Relaxed structures: TiRu2Ge

In TiRu2Ge, a fraction x of the Ge atoms was replaced by Sn. Every composition used one cell of 16 atoms with 4 of these sites, and the atoms and the lattice relaxed.

TiRu2Ge (Fm-3m), relaxed in r2SCAN (VASP):
{"group": "Fm-3m", "cell": {"a": 6.045}, "sites": [["Ge", "4b", 0, 0, 0.5], ["Ru", "8c", 0.25, 0.25, 0.25], ["Ti", "4a", 0, 0, 0]]}

TiRu2Ge (Fm-3m), relaxed in PBEsol (VASP):
{"group": "Fm-3m", "cell": {"a": 6.013}, "sites": [["Ge", "4b", 0, 0, 0.5], ["Ru", "8c", 0.25, 0.25, 0.25], ["Ti", "4a", 0, 0, 0]]}

Ti4Ru8SnGe3 (Pm-3m), relaxed in PBEsol (VASP):
{"group": "Pm-3m", "cell": {"a": 6.068}, "sites": [["Ge", "3d", 0, 0, 0.5], ["Ru", "8g", 0.2461, 0.2461, 0.2461], ["Sn", "1b", 0.5, 0.5, 0.5], ["Ti", "1a", 0, 0, 0], ["Ti", "3c", 0, 0.5, 0.5]]}

Ti2Ru4SnGe (P4/mmm), relaxed in r2SCAN (VASP):
{"group": "P4/mmm", "cell": {"a": 4.348, "c": 6.17}, "sites": [["Ge", "1c", 0.5, 0.5, 0], ["Ru", "4i", 0, 0.5, 0.2417], ["Sn", "1b", 0, 0, 0.5], ["Ti", "1a", 0, 0, 0], ["Ti", "1d", 0.5, 0.5, 0.5]]}

Ti2Ru4SnGe (P4/mmm), relaxed in PBEsol (VASP):
{"group": "P4/mmm", "cell": {"a": 4.323, "c": 6.136}, "sites": [["Ge", "1c", 0.5, 0.5, 0], ["Ru", "4i", 0, 0.5, 0.2416], ["Sn", "1b", 0, 0, 0.5], ["Ti", "1a", 0, 0, 0], ["Ti", "1d", 0.5, 0.5, 0.5]]}

Ti4Ru8Sn3Ge (Pm-3m), relaxed in PBEsol (VASP):
{"group": "Pm-3m", "cell": {"a": 6.172}, "sites": [["Ge", "1a", 0, 0, 0], ["Ru", "8g", 0.2455, 0.2455, 0.2455], ["Sn", "3c", 0, 0.5, 0.5], ["Ti", "1b", 0.5, 0.5, 0.5], ["Ti", "3d", 0, 0, 0.5]]}

TiRu2Sn (Fm-3m), relaxed in r2SCAN (VASP):
{"group": "Fm-3m", "cell": {"a": 6.261}, "sites": [["Ru", "8c", 0.25, 0.25, 0.25], ["Sn", "4b", 0, 0, 0.5], ["Ti", "4a", 0, 0, 0]]}
